Relaxed structures from a DFT study of CH3CH2CH2CH2 adsorbed on Ru/Si-terminated CsCl-type RuSi(110)

They can include metastable forms and reference structures, such as a clean host or a free molecule. Learned potentials proposed many of the starting structures, and made any amorphous part.

A slab (C4H9Ru32Si32), relaxed in rev-vdW-DF2 with the first 32 atoms held:
77
Lattice="10.1525 0 0 -3.3842 9.5719 0 0 0 25" pbc="T T F"
Ru 0.846 1.196 6
Si 3.384 1.196 6
Ru 5.922 1.196 6
Si 8.46 1.196 6
Si 0 3.59 6
Ru 2.538 3.59 6
Si 5.076 3.59 6
Ru 7.614 3.59 6
Ru -0.846 5.982 6
Si 1.692 5.982 6
Ru 4.23 5.982 6
Si 6.768 5.982 6
Si -1.692 8.375 6
Ru 0.846 8.375 6
Si 3.384 8.375 6
Ru 5.922 8.375 6
Si 0 0 8.072
Ru 2.538 0 8.072
Si 5.076 0 8.072
Ru 7.614 0 8.072
Ru -0.846 2.393 8.072
Si 1.692 2.393 8.072
Ru 4.23 2.393 8.072
Si 6.768 2.393 8.072
Si -1.692 4.786 8.072
Ru 0.846 4.786 8.072
Si 3.384 4.786 8.072
Ru 5.922 4.786 8.072
Ru -2.538 7.179 8.072
Si 0 7.179 8.072
Ru 2.538 7.179 8.072
Si 5.076 7.179 8.072
Ru 0.847 1.197 10.086
Ru 5.914 1.207 10.101
Ru 2.55 3.585 10.102
Ru 7.59 3.609 10.11
Ru -0.846 5.98 10.092
Ru 4.256 5.965 10.108
Ru 0.847 8.377 10.085
Ru 5.919 8.375 10.092
Si 3.379 1.19 10.183
Si 8.46 1.193 10.184
Si 0.001 3.592 10.181
Si 5.068 3.581 10.207
Si 1.689 5.98 10.185
Si 6.775 5.991 10.209
Si -1.692 8.375 10.172
Si 3.385 8.378 10.18
Ru -0.836 2.393 12.118
Ru 0.843 4.78 12.134
Ru -2.527 7.198 12.124
Ru 2.54 7.183 12.117
Ru -0.853 9.56 12.119
Ru 4.221 9.57 12.133
Ru 4.219 2.381 12.154
Si 6.789 2.395 12.225
Si 3.376 4.804 12.24
Ru 5.916 4.776 12.244
Si 5.072 7.183 12.244
Si 10.145 0.007 12.276
Si 1.68 2.381 12.261
Si -1.691 4.781 12.255
Si 0.009 7.174 12.275
Si 1.686 9.555 12.26
H 4.416 2.468 14.179
C 5.858 4.889 14.471
H 6.727 5.514 14.721
H 4.964 5.469 14.751
H 6.779 2.982 14.99
C 4.65 2.741 15.257
C 5.905 3.596 15.277
H 3.774 3.333 15.575
H 5.586 0.822 15.654
H 3.833 0.849 15.961
C 4.758 1.44 16.036
H 6.078 3.876 16.338
H 4.949 1.637 17.102

A slab (C4H9Ru32Si32), relaxed in rev-vdW-DF2 with the first 32 atoms held:
77
Lattice="10.1525 0 0 -3.3842 9.5719 0 0 0 25" pbc="T T F"
Ru 0.846 1.196 6
Si 3.384 1.196 6
Ru 5.922 1.196 6
Si 8.46 1.196 6
Si 0 3.59 6
Ru 2.538 3.59 6
Si 5.076 3.59 6
Ru 7.614 3.59 6
Ru -0.846 5.982 6
Si 1.692 5.982 6
Ru 4.23 5.982 6
Si 6.768 5.982 6
Si -1.692 8.375 6
Ru 0.846 8.375 6
Si 3.384 8.375 6
Ru 5.922 8.375 6
Si 0 0 8.072
Ru 2.538 0 8.072
Si 5.076 0 8.072
Ru 7.614 0 8.072
Ru -0.846 2.393 8.072
Si 1.692 2.393 8.072
Ru 4.23 2.393 8.072
Si 6.768 2.393 8.072
Si -1.692 4.786 8.072
Ru 0.846 4.786 8.072
Si 3.384 4.786 8.072
Ru 5.922 4.786 8.072
Ru -2.538 7.179 8.072
Si 0 7.179 8.072
Ru 2.538 7.179 8.072
Si 5.076 7.179 8.072
Ru -0.829 6.007 10.047
Ru 0.832 1.21 10.101
Ru 5.917 1.193 10.098
Ru 2.544 3.582 10.086
Ru 7.607 3.558 10.057
Ru 4.23 5.987 10.084
Ru 0.853 8.386 10.09
Ru 5.922 8.377 10.086
Si 3.392 1.191 10.188
Si 8.457 1.2 10.189
Si -0.029 3.615 10.203
Si 5.078 3.59 10.181
Si 1.691 5.986 10.173
Si 6.798 5.961 10.196
Si -1.689 8.372 10.176
Si 3.378 8.379 10.182
Ru 4.237 2.398 12.135
Ru 0.85 4.8 12.121
Ru 5.936 4.781 12.123
Ru -2.524 7.161 12.122
Ru 2.532 7.176 12.125
Ru -0.859 9.561 12.124
Ru 4.233 9.569 12.127
Si 1.714 2.388 12.198
Si 6.788 2.435 12.248
Ru 9.289 2.424 12.163
Si 5.067 7.182 12.231
Si 3.392 4.793 12.278
Si -0.038 7.121 12.285
Si 1.685 9.568 12.264
Si 6.765 9.551 12.255
Si -1.679 4.814 12.896
H -0.65 2.31 14.216
C -1.676 4.809 14.837
H 0.441 4.418 15.093
H -1.659 5.876 15.118
H 7.499 4.414 15.166
C -0.599 2.543 15.327
H 1.532 2.134 15.464
C -0.524 4.052 15.496
H 0.504 0.703 15.712
H 8.597 2.155 15.718
C 0.584 1.784 15.904
H -0.509 4.277 16.579
H 0.646 1.931 16.994

A slab (C4H9Ru32Si32), relaxed in rev-vdW-DF2 with the first 32 atoms held:
77
Lattice="10.1525 0 0 -3.3842 9.5719 0 0 0 25" pbc="T T F"
Ru 0.846 1.196 6
Si 3.384 1.196 6
Ru 5.922 1.196 6
Si 8.46 1.196 6
Si 0 3.59 6
Ru 2.538 3.59 6
Si 5.076 3.59 6
Ru 7.614 3.59 6
Ru -0.846 5.982 6
Si 1.692 5.982 6
Ru 4.23 5.982 6
Si 6.768 5.982 6
Si -1.692 8.375 6
Ru 0.846 8.375 6
Si 3.384 8.375 6
Ru 5.922 8.375 6
Si 0 0 8.072
Ru 2.538 0 8.072
Si 5.076 0 8.072
Ru 7.614 0 8.072
Ru -0.846 2.393 8.072
Si 1.692 2.393 8.072
Ru 4.23 2.393 8.072
Si 6.768 2.393 8.072
Si -1.692 4.786 8.072
Ru 0.846 4.786 8.072
Si 3.384 4.786 8.072
Ru 5.922 4.786 8.072
Ru -2.538 7.179 8.072
Si 0 7.179 8.072
Ru 2.538 7.179 8.072
Si 5.076 7.179 8.072
Ru 0.846 1.194 10.092
Ru 5.948 1.18 10.108
Ru 2.54 3.591 10.085
Ru 7.612 3.589 10.092
Ru -0.844 5.984 10.086
Ru 4.221 5.993 10.101
Ru 0.858 8.37 10.102
Ru 5.898 8.395 10.109
Si 3.381 1.194 10.185
Si 8.468 1.206 10.208
Si 0 3.59 10.172
Si 5.077 3.592 10.18
Si 1.687 5.976 10.184
Si 6.769 5.979 10.185
Si -1.69 8.378 10.181
Si 3.376 8.367 10.207
Ru -0.834 2.413 12.124
Ru 4.233 2.398 12.117
Ru 0.839 4.774 12.12
Ru 5.913 4.784 12.132
Ru -2.527 7.18 12.118
Ru -0.849 9.567 12.134
Si 5.068 0.019 12.24
Si 6.764 2.397 12.244
Ru 2.527 7.169 12.156
Si 5.098 7.182 12.224
Ru 4.226 9.563 12.243
Si 1.702 2.388 12.275
Si 3.378 4.77 12.259
Si 8.453 4.793 12.276
Si -0.011 7.168 12.262
Si -3.383 9.567 12.255
H 2.742 7.24 14.177
C 7.556 0.107 14.468
H 8.425 0.733 14.716
H 6.662 0.685 14.75
H 5.1 7.775 14.991
C 2.971 7.526 15.253
C 4.222 8.386 15.275
H 2.091 8.115 15.564
H 3.918 5.615 15.67
H 2.163 5.632 15.966
C 3.082 6.23 16.042
H 4.391 8.666 16.336
H 3.267 6.437 17.108

A slab (C4H9Ru32Si32), relaxed in rev-vdW-DF2 with the first 32 atoms held:
77
Lattice="10.1525 0 0 -3.3842 9.5719 0 0 0 25" pbc="T T F"
Ru 0.846 1.196 6
Si 3.384 1.196 6
Ru 5.922 1.196 6
Si 8.46 1.196 6
Si 0 3.59 6
Ru 2.538 3.59 6
Si 5.076 3.59 6
Ru 7.614 3.59 6
Ru -0.846 5.982 6
Si 1.692 5.982 6
Ru 4.23 5.982 6
Si 6.768 5.982 6
Si -1.692 8.375 6
Ru 0.846 8.375 6
Si 3.384 8.375 6
Ru 5.922 8.375 6
Si 0 0 8.072
Ru 2.538 0 8.072
Si 5.076 0 8.072
Ru 7.614 0 8.072
Ru -0.846 2.393 8.072
Si 1.692 2.393 8.072
Ru 4.23 2.393 8.072
Si 6.768 2.393 8.072
Si -1.692 4.786 8.072
Ru 0.846 4.786 8.072
Si 3.384 4.786 8.072
Ru 5.922 4.786 8.072
Ru -2.538 7.179 8.072
Si 0 7.179 8.072
Ru 2.538 7.179 8.072
Si 5.076 7.179 8.072
Ru 0.838 1.212 10.103
Ru 5.926 1.202 10.086
Ru 2.516 3.614 10.109
Ru 7.63 3.587 10.103
Ru -0.814 5.968 10.109
Ru 4.234 5.983 10.093
Ru 0.845 8.379 10.093
Ru 5.926 8.382 10.086
Si 3.385 1.192 10.183
Si 8.451 1.184 10.187
Si -0.007 3.58 10.212
Si 5.078 3.592 10.18
Si 1.702 5.995 10.194
Si 6.764 5.982 10.184
Si -1.691 8.378 10.18
Si 3.381 8.371 10.173
Ru 4.241 2.394 12.116
Ru 5.918 4.778 12.133
Ru -2.539 7.187 12.117
Ru 2.537 7.181 12.125
Ru 4.21 9.542 12.122
Ru -0.856 9.567 12.132
Si 1.728 2.387 12.213
Ru 9.285 2.368 12.158
Ru 0.823 4.75 12.243
Si 8.438 4.817 12.217
Si 5.062 0.003 12.279
Si 6.759 2.373 12.266
Si 3.38 4.784 12.262
Si -0.001 7.176 12.257
Si 5.084 7.166 12.282
Si 6.754 9.558 12.262
H -0.619 2.753 14.178
C 0.621 4.599 14.438
H 1.648 4.657 14.828
H 0.101 5.51 14.762
H 1.682 2.097 15.023
C -0.078 3.349 14.984
H 9.842 0.564 15.322
H -0.915 3.632 15.65
C 0.848 2.369 15.698
C 0.134 1.107 16.172
H 1.312 2.893 16.552
H 0.825 0.42 16.681
H 9.472 1.351 16.871
